Relaxed structures: Fm-3m K2PtCl6(110) on Fd-3m Si(110)

1 cell of K2PtCl6(110) on 3 of Si(110), with [1-10] along [1-1-2]; the film is strained by −2.6% and −2.6% in the plane and +2.7% along its normal. The learned potential PET-MAD placed the film on the substrate, for up to three pairs of terminations. DFT then relaxed up to 6 Å on each side of the interface, with the rest of the substrate held and the rest of the film rigid, and the same atoms of each slab alone.

The interface (36 Cl, 6 H, 12 K, 6 Pt and 72 Si atoms), relaxed in r2SCAN+rVV10:
132
Lattice="3.8403 5.431 0 -7.6806 5.431 0 0 0 60.48" pbc="T T F"
H 0.008 2.223 7.701
H -5.749 4.58 7.701
H -1.909 4.58 7.701
H 1.932 4.58 7.701
H -3.832 7.654 7.701
H 0.008 7.654 7.701
Si 0.008 1.355 8.918
Si -5.753 5.451 8.917
Si -1.913 5.451 8.917
Si 1.927 5.451 8.917
Si -3.832 6.786 8.918
Si 0.008 6.786 8.918
Si -3.835 2.723 10.817
Si 0.006 2.723 10.817
Si -5.754 4.077 10.816
Si -1.914 4.077 10.816
Si 1.927 4.077 10.816
Si -3.835 8.154 10.817
Si 0.004 1.359 12.73
Si -5.758 5.435 12.731
Si -1.918 5.435 12.731
Si 1.922 5.435 12.731
Si -3.836 6.79 12.73
Si 0.004 6.79 12.73
Si -3.84 2.716 14.644
Si 0 2.716 14.644
Si -5.76 4.073 14.644
Si -1.92 4.073 14.644
Si 1.92 4.073 14.644
Si -3.84 8.146 14.644
Si 0 1.358 16.564
Si -5.76 5.431 16.564
Si -1.92 5.431 16.564
Si 1.92 5.431 16.564
Si -3.84 6.789 16.564
Si 0 6.789 16.564
Si -3.84 2.716 18.485
Si 0 2.716 18.485
Si -5.76 4.073 18.485
Si -1.92 4.073 18.485
Si 1.92 4.073 18.485
Si -3.84 8.146 18.485
Si 0 1.358 20.405
Si -5.76 5.431 20.405
Si -1.92 5.431 20.405
Si 1.92 5.431 20.405
Si -3.84 6.789 20.405
Si 0 6.789 20.405
Si -3.84 2.716 22.325
Si 0 2.716 22.325
Si -5.76 4.073 22.325
Si -1.92 4.073 22.325
Si 1.92 4.073 22.325
Si -3.84 8.146 22.325
Si 0 1.358 24.245
Si -5.76 5.431 24.245
Si -1.92 5.431 24.245
Si 1.92 5.431 24.245
Si -3.84 6.789 24.245
Si 0 6.789 24.245
Si 1.899 4.041 26.099
Si -0.044 2.736 26.157
Si -1.968 4.114 26.216
Si -3.863 8.124 26.192
Si -0.048 8.173 26.155
Si -1.966 9.527 26.203
Si 1.869 5.466 27.921
Si -0.058 1.344 28.058
Si -0.084 6.753 28.06
Si -2.056 5.435 28.189
Si -5.787 5.463 28.158
Si -3.913 6.897 28.207
Si -3.794 3.029 29.625
Si 1.858 4.075 29.749
Si -0.19 2.922 29.765
Si -2.115 9.324 29.975
Si -2.011 4.326 30.333
Si -4.029 8.015 30.314
Cl 1.333 5.519 31.222
Cl 0.512 2.177 31.743
Cl -5.725 4.732 32.058
Pt 0.056 0.346 33.044
K -3.899 6.702 33.888
Cl -1.712 1.488 33.962
K 0.33 4.269 34.224
Cl -4.138 9.548 34.55
Cl -0.885 7.235 35.467
Cl -2.659 4.475 35.584
Cl -6.419 7.122 35.568
K -1.572 1.804 37.217
Cl 0.206 4.611 37.245
Pt -1.736 5.913 37.198
Cl -3.653 7.205 37.182
K -5.698 4.592 37.251
Cl -2.667 4.591 38.857
Cl -0.809 7.247 38.853
Cl 1.119 1.811 39.035
Cl 3.092 4.582 39.04
Pt 0.184 0.483 40.698
Cl -1.71 1.828 40.699
Cl -5.604 4.567 40.704
K 0.171 4.567 40.701
K -3.647 7.262 40.703
Cl 1.111 1.816 42.36
Cl 3.093 4.591 42.364
Cl -2.669 4.582 42.546
Cl -0.802 7.242 42.542
K -1.727 1.831 44.21
K -5.59 4.567 44.208
Cl 0.156 4.567 44.211
Pt -1.736 5.914 44.205
Cl -3.63 7.259 44.206
Cl -2.667 4.591 45.87
Cl -0.809 7.247 45.866
Cl 1.119 1.811 46.049
Cl 3.092 4.582 46.053
Pt 0.184 0.485 47.716
Cl -1.718 1.818 47.697
Cl -5.597 4.582 47.704
K 0.156 4.57 47.696
K -3.635 7.258 47.695
Cl 1.109 1.815 49.391
Cl 3.093 4.595 49.394
Cl -2.654 4.599 49.52
Cl -0.806 7.222 49.518
K -1.86 1.93 51.048
K -5.455 4.471 51.033
Cl 0.173 4.572 51.235
Pt -1.736 5.917 51.224
Cl -3.645 7.261 51.212
Cl -2.696 4.571 52.847
Cl -0.797 7.273 52.851

The strained slab of Fm-3m K2PtCl6(110) alone (36 Cl, 12 K and 6 Pt atoms), relaxed in r2SCAN+rVV10:
54
Lattice="3.8403 5.431 0 -7.6806 5.431 0 0 0 34.56" pbc="T T F"
Cl 0.575 1.952 6.899
Cl 2.509 4.682 6.903
Pt -0.379 0.604 8.517
Cl -2.283 1.946 8.527
Cl -6.155 4.692 8.534
K -0.243 4.581 8.69
K -4.355 7.488 8.69
Cl 0.546 1.921 10.218
Cl 2.535 4.724 10.221
Cl -3.224 4.707 10.354
Cl -1.366 7.354 10.351
K -2.271 1.944 12.021
K -6.165 4.692 12.015
Cl -0.398 4.702 12.037
Pt -2.297 6.035 12.021
Cl -4.196 7.367 12.025
Cl -3.228 4.71 13.685
Cl -1.37 7.367 13.681
Cl 0.558 1.93 13.863
Cl 2.531 4.701 13.868
Pt -0.376 0.603 15.526
Cl -2.271 1.947 15.527
Cl -6.165 4.686 15.533
K -0.39 4.686 15.53
K -4.208 7.381 15.532
Cl 0.55 1.936 17.188
Cl 2.532 4.71 17.192
Cl -3.229 4.701 17.375
Cl -1.362 7.361 17.37
K -2.288 1.95 19.039
K -6.151 4.686 19.037
Cl -0.405 4.686 19.04
Pt -2.297 6.034 19.033
Cl -4.191 7.378 19.034
Cl -3.228 4.71 20.699
Cl -1.37 7.367 20.695
Cl 0.558 1.93 20.877
Cl 2.531 4.701 20.881
Pt -0.377 0.604 22.544
Cl -2.279 1.937 22.525
Cl -6.157 4.701 22.533
K -0.404 4.689 22.524
K -4.196 7.377 22.523
Cl 0.548 1.934 24.22
Cl 2.532 4.714 24.222
Cl -3.215 4.718 24.349
Cl -1.367 7.341 24.346
K -2.42 2.049 25.877
K -6.016 4.591 25.862
Cl -4.206 7.38 26.041
Cl -0.388 4.692 26.063
Pt -2.297 6.036 26.053
Cl -3.257 4.69 27.675
Cl -1.357 7.392 27.679
